Relaxed structures from a DFT study of Ga on As's site at the As core of the 30° Shockley partial in GaAs (F-43m)

They can include metastable forms and reference structures, such as a clean host or a free molecule. Learned potentials proposed many of the starting structures, and made any amorphous part.

The defect in the dipole's cell (As287Ga289, charge -3, net moment 1 μB), relaxed in r2SCAN:
576
Lattice="21.4436 -19.6645 0.9696 20.3312 19.6645 -0.8532 0 0 16.0337" pbc="T T T"
As 12.492 9.409 -0.364
Ga 28.728 10.238 -0.28
As 17.192 6.129 -0.189
As 24.151 6.124 -0.151
Ga 19.508 6.939 -0.152
Ga 26.457 6.943 -0.202
As 19.488 9.395 -0.163
As 26.43 9.39 -0.205
Ga 14.826 10.215 -0.236
Ga 21.805 10.211 -0.154
As 14.854 12.677 -0.205
Ga 24.213 3.673 -0.099
As 21.81 12.665 -0.116
Ga 17.186 13.488 -0.129
Ga 24.123 13.489 -0.144
As 24.159 15.94 -0.068
As 17.248 15.943 -0.042
Ga 19.581 16.776 -0.012
As 12.934 -0.45 0.075
Ga 15.173 0.383 0.056
Ga 26.857 -2.856 0.235
Ga 12.955 -2.898 0.279
As 31.641 -3.581 0.394
Ga 10.745 -6.284 0.484
Ga 31.622 -6.064 0.493
As 10.739 -3.9 0.464
As 8.401 -7.002 0.6
Ga 6.135 -2.875 0.713
Ga 33.999 -2.806 0.862
As 6.141 -0.41 0.899
Ga 3.914 0.424 0.996
As 41.199 -0.425 1.113
Ga 38.921 0.411 1.168
As 4.223 2.879 1.216
As 34.159 -0.364 1.282
Ga 6.592 3.694 1.289
As 6.635 6.156 1.386
Ga 34.49 3.745 1.51
As 34.53 6.184 1.541
Ga 8.987 6.928 1.545
Ga 11.327 10.256 1.613
As 11.412 2.782 1.653
As 32.189 2.996 1.677
As 13.683 6.12 1.711
Ga 29.909 7.001 1.676
As 29.895 9.435 1.699
As 9.544 -0.622 1.752
Ga 13.718 3.651 1.776
As 27.622 6.136 1.793
Ga 16.006 6.938 1.799
As 15.998 9.399 1.782
As 22.965 9.393 1.845
Ga 18.322 10.212 1.839
Ga 25.275 10.214 1.808
As 25.274 12.66 1.841
As 18.432 2.855 1.901
As 25.38 2.857 1.91
Ga 20.738 3.671 1.915
Ga 27.676 3.683 1.851
As 20.68 6.125 1.86
Ga 22.99 6.941 1.853
As 18.34 12.668 1.877
Ga 20.662 13.488 1.898
As 23.219 -0.419 2.048
As 30.04 -0.406 1.954
Ga 11.721 0.339 2.039
Ga 25.516 0.405 2.009
As 20.712 15.942 1.982
Ga 23.034 16.775 1.96
As 16.308 -0.422 2.094
Ga 18.587 0.403 2.06
As 18.726 -16.79 2.213
Ga 21.043 -15.961 2.182
As 21.043 -3.686 2.189
Ga 16.403 -2.874 2.21
Ga 23.352 -2.87 2.191
As 21.109 -13.504 2.255
Ga 16.502 -12.669 2.315
Ga 23.433 -12.687 2.268
As 16.506 -10.222 2.336
As 23.452 -10.228 2.292
Ga 18.814 -9.406 2.292
Ga 25.777 -9.413 2.337
As 18.791 -6.955 2.273
As 25.767 -6.954 2.307
Ga 14.16 -6.156 2.346
Ga 21.1 -6.139 2.257
As 14.117 -3.711 2.285
As 28.05 -3.676 2.283
Ga 30.37 -2.818 2.32
Ga 28.092 -6.133 2.377
Ga 9.579 -2.959 2.409
Ga 32.167 0.656 2.378
As 30.449 -10.254 2.48
Ga 11.888 -9.453 2.469
As 11.878 -7.027 2.493
As 32.792 -6.93 2.534
Ga 7.249 -6.177 2.619
As 7.268 -3.743 2.676
Ga 35.134 -6.148 2.757
As 35.188 -3.69 2.846
Ga 7.547 0.366 2.799
Ga 37.546 -2.891 2.942
As 2.801 -0.425 2.99
Ga 0.532 0.417 3.047
As 37.782 -0.437 3.156
Ga 35.503 0.364 3.25
As 7.795 2.814 3.278
As 35.616 2.851 3.464
Ga 10.17 3.576 3.582
As 10.162 6.071 3.58
Ga 33.384 6.988 3.567
As 12.493 9.406 3.644
Ga 31.083 3.851 3.693
As 31.052 6.263 3.683
Ga 12.488 6.925 3.688
Ga 28.742 10.238 3.723
As 14.926 2.846 3.828
As 28.84 2.864 3.843
As 17.188 6.124 3.82
Ga 26.465 6.956 3.803
As 19.491 9.395 3.844
As 26.436 9.404 3.802
Ga 14.824 10.219 3.774
As 14.846 12.683 3.806
As 21.915 2.855 3.931
Ga 17.242 3.666 3.883
Ga 24.214 3.674 3.908
As 24.159 6.128 3.856
Ga 19.507 6.939 3.856
Ga 21.809 10.215 3.853
As 21.822 12.669 3.889
Ga 17.18 13.488 3.885
Ga 24.14 13.495 3.862
As 24.187 15.949 3.935
Ga 22.058 0.403 4.044
Ga 28.911 0.384 3.979
As 17.236 15.944 3.979
Ga 19.569 16.774 4.002
As 12.803 -0.445 4.12
As 19.77 -0.418 4.065
As 26.627 -0.419 4.056
Ga 15.09 0.394 4.061
As 22.182 -16.784 4.18
Ga 17.579 -15.966 4.236
Ga 24.522 -15.96 4.191
As 17.577 -3.692 4.215
As 24.53 -3.69 4.219
Ga 19.874 -2.87 4.183
As 17.643 -13.508 4.301
As 24.588 -13.499 4.276
Ga 19.955 -12.687 4.268
Ga 26.923 -12.682 4.346
As 19.969 -10.229 4.294
Ga 22.286 -9.412 4.293
As 15.33 -6.965 4.339
As 22.268 -6.957 4.271
Ga 17.63 -6.141 4.279
Ga 24.586 -6.144 4.296
Ga 12.944 -2.893 4.28
Ga 26.846 -2.863 4.252
As 13.055 -10.247 4.446
As 26.95 -10.217 4.358
Ga 15.352 -9.409 4.353
As 29.297 -6.931 4.408
As 31.656 -3.581 4.399
Ga 29.287 -9.408 4.459
Ga 10.697 -6.154 4.478
Ga 31.627 -6.065 4.499
As 10.656 -3.705 4.473
As 8.395 -6.987 4.609
Ga 6.182 -2.89 4.726
As 6.374 -0.427 4.841
Ga 34.037 -2.845 4.856
Ga 4.074 0.407 4.945
Ga 32.25 0.651 4.86
As 41.145 -0.425 5.146
Ga 38.862 0.412 5.213
As 4.25 2.869 5.211
As 34.37 -0.432 5.279
Ga 6.615 3.657 5.278
As 6.649 6.13 5.375
Ga 34.511 3.748 5.487
As 34.541 6.184 5.546
As 32.226 2.975 5.64
Ga 8.993 6.918 5.553
Ga 11.326 10.252 5.621
As 11.393 2.792 5.676
As 13.679 6.114 5.724
Ga 29.905 7.015 5.714
As 29.893 9.448 5.72
Ga 13.716 3.644 5.798
Ga 27.668 3.69 5.829
As 27.618 6.144 5.801
Ga 16.005 6.935 5.808
As 15.998 9.396 5.788
Ga 18.324 10.209 5.846
Ga 25.275 10.21 5.819
As 30.239 -0.349 5.948
As 18.433 2.855 5.909
As 25.374 2.859 5.919
Ga 20.74 3.67 5.924
As 20.68 6.124 5.867
Ga 22.991 6.94 5.859
As 22.964 9.391 5.854
As 18.346 12.666 5.881
As 25.269 12.656 5.856
Ga 20.669 13.49 5.902
Ga 18.584 0.403 6.043
Ga 25.483 0.406 6.046
As 20.726 15.944 5.982
Ga 23.051 16.782 5.962
As 16.299 -0.421 6.064
As 23.197 -0.421 6.074
Ga 11.598 0.357 6.104
As 18.716 -16.789 6.227
Ga 21.037 -15.961 6.195
As 21.041 -3.688 6.203
Ga 16.401 -2.873 6.206
Ga 23.348 -2.871 6.203
As 21.105 -13.503 6.267
Ga 16.508 -12.667 6.32
Ga 23.429 -12.683 6.279
As 16.509 -10.22 6.348
As 23.453 -10.223 6.302
Ga 18.816 -9.405 6.303
Ga 25.779 -9.405 6.349
As 18.791 -6.955 6.286
As 25.775 -6.945 6.317
Ga 14.16 -6.152 6.344
Ga 21.1 -6.14 6.269
As 14.113 -3.705 6.283
As 28.073 -3.656 6.288
Ga 30.398 -2.782 6.318
Ga 11.882 -9.434 6.449
As 11.868 -7.001 6.448
Ga 28.103 -6.119 6.383
As 30.45 -10.262 6.487
As 32.787 -6.933 6.544
Ga 7.244 -6.187 6.641
Ga 9.548 -2.966 6.559
As 7.246 -3.754 6.719
Ga 35.128 -6.149 6.776
As 35.172 -3.689 6.88
As 2.875 -0.417 6.936
Ga 7.411 0.39 6.941
Ga 37.525 -2.881 6.961
Ga 0.589 0.414 7.008
As 9.589 -0.604 7.057
As 37.693 -0.421 7.207
Ga 35.404 0.442 7.338
As 7.768 2.83 7.305
As 35.599 2.898 7.485
Ga 10.16 3.569 7.619
As 10.156 6.066 7.597
Ga 33.378 6.988 7.567
Ga 31.084 3.732 7.677
As 31.072 6.181 7.68
Ga 12.484 6.923 7.701
As 12.492 9.404 7.652
Ga 28.73 10.245 7.736
As 14.935 2.841 7.841
As 28.811 2.888 7.841
As 17.191 6.128 7.829
Ga 26.458 6.947 7.814
As 26.432 9.396 7.813
Ga 14.825 10.212 7.781
As 14.854 12.675 7.811
Ga 28.997 0.444 7.913
As 21.912 2.853 7.941
Ga 17.242 3.671 7.892
Ga 24.214 3.675 7.918
As 24.152 6.127 7.866
Ga 19.509 6.94 7.864
As 19.49 9.395 7.854
Ga 21.807 10.213 7.863
As 21.815 12.667 7.9
Ga 17.187 13.486 7.887
Ga 24.131 13.492 7.876
As 26.699 -0.407 8.033
As 17.25 15.942 7.973
As 24.165 15.944 7.951
Ga 19.585 16.775 8.002
As 12.89 -0.437 8.106
As 19.733 -0.417 8.076
Ga 15.152 0.387 8.064
Ga 22.027 0.4 8.059
As 22.198 -16.787 8.18
Ga 24.537 -15.967 8.195
As 17.562 -3.687 8.223
As 24.54 -3.681 8.226
Ga 19.861 -2.869 8.191
Ga 17.579 -15.96 8.251
As 17.641 -13.503 8.313
As 24.594 -13.506 8.276
Ga 19.954 -12.684 8.279
Ga 26.933 -12.704 8.344
As 19.972 -10.228 8.303
Ga 22.288 -9.41 8.302
As 15.317 -6.961 8.348
As 22.273 -6.954 8.279
Ga 17.619 -6.138 8.287
Ga 24.591 -6.136 8.303
Ga 12.954 -2.893 8.292
Ga 26.858 -2.855 8.253
As 13.038 -10.235 8.443
As 26.953 -10.233 8.361
Ga 15.342 -9.409 8.359
As 29.293 -6.933 8.415
As 31.64 -3.583 8.41
Ga 29.285 -9.41 8.463
Ga 10.735 -6.251 8.492
Ga 31.621 -6.066 8.509
As 10.719 -3.847 8.495
As 8.4 -6.991 8.624
Ga 6.143 -2.873 8.759
Ga 33.997 -2.807 8.879
As 6.224 -0.409 8.935
Ga 3.966 0.414 8.994
As 41.203 -0.425 9.117
Ga 38.923 0.411 9.178
As 4.234 2.873 9.232
As 34.156 -0.365 9.299
Ga 6.607 3.66 9.312
As 6.643 6.133 9.393
Ga 34.489 3.746 9.526
As 34.53 6.186 9.555
Ga 8.988 6.927 9.564
Ga 11.327 10.255 9.629
As 11.41 2.787 9.696
As 32.188 2.996 9.694
As 13.682 6.12 9.732
Ga 29.909 7.003 9.691
As 29.895 9.437 9.714
Ga 13.72 3.652 9.806
As 27.622 6.137 9.809
Ga 16.006 6.938 9.818
As 15.998 9.399 9.799
Ga 25.273 10.211 9.827
As 18.429 2.855 9.919
As 25.38 2.858 9.926
Ga 20.736 3.67 9.932
Ga 27.676 3.683 9.868
As 20.678 6.123 9.876
Ga 22.989 6.94 9.87
As 22.963 9.391 9.863
Ga 18.323 10.212 9.855
As 18.34 12.668 9.893
As 25.269 12.657 9.863
Ga 20.662 13.489 9.914
As 9.509 -0.622 9.989
As 30.04 -0.406 9.971
Ga 25.516 0.405 10.025
As 20.713 15.943 9.998
Ga 23.036 16.777 9.982
As 16.281 -0.417 10.108
As 23.219 -0.418 10.064
Ga 11.704 0.349 10.106
Ga 18.568 0.403 10.07
As 18.729 -16.79 10.228
Ga 21.046 -15.962 10.198
As 21.042 -3.686 10.205
Ga 16.394 -2.869 10.224
Ga 23.351 -2.869 10.208
As 21.11 -13.505 10.271
Ga 16.501 -12.669 10.331
Ga 23.434 -12.688 10.283
As 23.453 -10.229 10.308
Ga 18.813 -9.405 10.309
As 18.79 -6.954 10.29
As 25.767 -6.955 10.322
Ga 21.1 -6.138 10.274
As 14.105 -3.697 10.307
As 28.05 -3.676 10.3
Ga 30.37 -2.819 10.337
As 16.505 -10.221 10.352
Ga 25.778 -9.413 10.35
Ga 14.154 -6.146 10.359
Ga 28.093 -6.133 10.393
Ga 32.166 0.657 10.395
As 30.448 -10.255 10.493
Ga 11.886 -9.444 10.473
As 11.872 -7.016 10.495
As 32.792 -6.931 10.549
Ga 9.566 -2.98 10.501
Ga 7.244 -6.183 10.651
As 7.255 -3.751 10.721
Ga 35.134 -6.149 10.773
As 35.189 -3.691 10.861
Ga 37.547 -2.89 10.957
As 2.813 -0.423 10.982
Ga 0.541 0.415 11.044
Ga 7.518 0.378 10.957
As 37.783 -0.437 11.168
Ga 35.504 0.365 11.264
As 7.795 2.831 11.325
As 35.616 2.853 11.479
Ga 10.18 3.593 11.634
As 10.161 6.084 11.599
Ga 33.382 6.992 11.579
Ga 31.082 3.852 11.708
As 31.051 6.264 11.699
Ga 12.489 6.933 11.71
As 12.494 9.412 11.66
Ga 28.739 10.233 11.741
As 17.188 6.125 11.839
Ga 26.462 6.952 11.819
As 26.433 9.398 11.82
Ga 14.825 10.222 11.79
As 14.847 12.686 11.822
As 14.926 2.848 11.852
As 21.912 2.853 11.948
As 28.839 2.864 11.859
Ga 17.238 3.666 11.902
Ga 24.213 3.672 11.925
As 24.157 6.125 11.872
Ga 19.505 6.937 11.873
As 19.488 9.394 11.861
Ga 21.805 10.212 11.871
As 21.816 12.666 11.907
Ga 17.18 13.49 11.9
Ga 24.132 13.492 11.886
Ga 28.911 0.384 11.995
As 17.235 15.946 11.994
As 24.179 15.945 11.959
Ga 19.568 16.776 12.017
As 19.761 -0.418 12.074
As 26.627 -0.419 12.072
Ga 15.066 0.392 12.09
Ga 22.051 0.402 12.056
As 22.185 -16.786 12.194
Ga 24.525 -15.962 12.211
As 17.571 -3.689 12.228
As 24.53 -3.691 12.235
Ga 19.868 -2.869 12.197
As 12.779 -0.424 12.192
Ga 17.579 -15.966 12.251
As 17.643 -13.507 12.317
As 24.59 -13.501 12.288
Ga 19.955 -12.686 12.284
As 19.969 -10.229 12.309
Ga 22.286 -9.413 12.308
As 22.267 -6.957 12.287
Ga 17.626 -6.139 12.293
Ga 24.586 -6.144 12.311
Ga 12.924 -2.877 12.307
Ga 26.846 -2.864 12.268
Ga 26.926 -12.687 12.353
As 26.951 -10.221 12.367
Ga 15.349 -9.405 12.366
As 15.326 -6.961 12.352
As 29.298 -6.931 12.423
As 31.657 -3.58 12.415
As 13.052 -10.242 12.454
Ga 29.287 -9.408 12.473
Ga 10.701 -6.171 12.499
Ga 31.628 -6.064 12.515
As 10.66 -3.742 12.531
As 8.394 -6.997 12.633
Ga 6.172 -2.891 12.78
Ga 34.038 -2.844 12.872
As 6.296 -0.429 12.925
Ga 32.251 0.652 12.878
Ga 4.028 0.41 12.973
As 41.15 -0.423 13.15
Ga 38.866 0.412 13.223
As 4.241 2.872 13.233
As 34.372 -0.431 13.294
Ga 6.602 3.681 13.312
As 6.643 6.149 13.39
Ga 34.511 3.751 13.503
As 34.538 6.188 13.561
Ga 8.991 6.927 13.573
Ga 11.327 10.257 13.638
As 11.412 2.807 13.689
As 32.226 2.976 13.657
As 13.688 6.135 13.742
Ga 29.904 7.012 13.731
As 29.893 9.443 13.737
Ga 13.71 3.668 13.812
Ga 27.667 3.688 13.846
As 27.617 6.141 13.818
Ga 16.009 6.947 13.826
As 16.002 9.406 13.805
Ga 25.264 10.196 13.836
As 18.431 2.852 13.927
As 25.373 2.857 13.935
Ga 20.736 3.667 13.941
As 20.676 6.12 13.884
Ga 22.986 6.933 13.876
As 22.955 9.381 13.871
Ga 18.326 10.214 13.863
As 25.253 12.635 13.874
As 18.345 12.669 13.899
Ga 20.666 13.491 13.92
As 30.239 -0.349 13.965
As 20.717 15.945 14
Ga 23.039 16.783 13.982
As 16.304 -0.423 14.08
As 23.194 -0.422 14.086
Ga 18.584 0.4 14.057
Ga 25.48 0.404 14.061
As 18.716 -16.789 14.241
Ga 21.037 -15.961 14.21
As 21.038 -3.688 14.217
Ga 16.396 -2.874 14.223
Ga 23.346 -2.872 14.218
Ga 11.495 0.343 14.179
As 21.106 -13.503 14.281
Ga 16.507 -12.666 14.336
Ga 23.431 -12.683 14.293
As 23.454 -10.223 14.316
Ga 18.814 -9.405 14.318
As 18.789 -6.954 14.301
As 25.775 -6.946 14.331
Ga 21.098 -6.14 14.284
As 14.111 -3.707 14.298
As 28.073 -3.656 14.304
Ga 30.399 -2.782 14.335
As 16.506 -10.219 14.362
Ga 25.781 -9.407 14.362
Ga 14.158 -6.151 14.36
Ga 28.104 -6.119 14.399
As 30.45 -10.255 14.504
Ga 11.885 -9.445 14.466
As 11.873 -7.02 14.467
As 32.788 -6.929 14.561
Ga 9.555 -2.923 14.604
Ga 7.222 -6.202 14.659
As 7.259 -3.79 14.74
Ga 35.129 -6.146 14.793
As 35.173 -3.687 14.897
Ga 37.526 -2.879 14.978
As 2.84 -0.415 14.964
Ga 0.567 0.415 15.029
Ga 7.405 0.401 14.997
Ga 9.511 -0.604 15.149
As 37.699 -0.419 15.221
As 7.729 2.862 15.335
Ga 35.408 0.443 15.353
As 35.599 2.9 15.5
Ga 10.134 3.571 15.607
As 10.155 6.072 15.613
Ga 33.378 6.987 15.587
Ga 31.084 3.731 15.694
As 31.071 6.18 15.698
Ga 12.481 6.93 15.715
As 14.936 2.839 15.85
Ga 28.996 0.443 15.929
As 28.811 2.887 15.858
Ga 17.238 3.67 15.908
As 26.697 -0.408 16.049
As 21.911 2.851 15.958
As 19.737 -0.418 16.091
Ga 22.028 0.398 16.075
As 22.189 -16.786 16.198
Ga 24.528 -15.963 16.212
As 17.563 -3.689 16.238
As 24.539 -3.683 16.241
Ga 19.861 -2.87 16.208
Ga 17.579 -15.96 16.267
As 17.641 -13.502 16.328
As 24.591 -13.501 16.294
Ga 19.955 -12.684 16.295
As 19.972 -10.227 16.318
Ga 22.288 -9.41 16.318
As 22.272 -6.954 16.295
Ga 17.619 -6.14 16.304
Ga 24.591 -6.138 16.319
Ga 26.929 -12.694 16.362
As 26.952 -10.226 16.379
Ga 15.342 -9.411 16.376
As 15.317 -6.964 16.362
As 29.293 -6.931 16.433
As 13.038 -10.237 16.465
Ga 29.286 -9.408 16.482
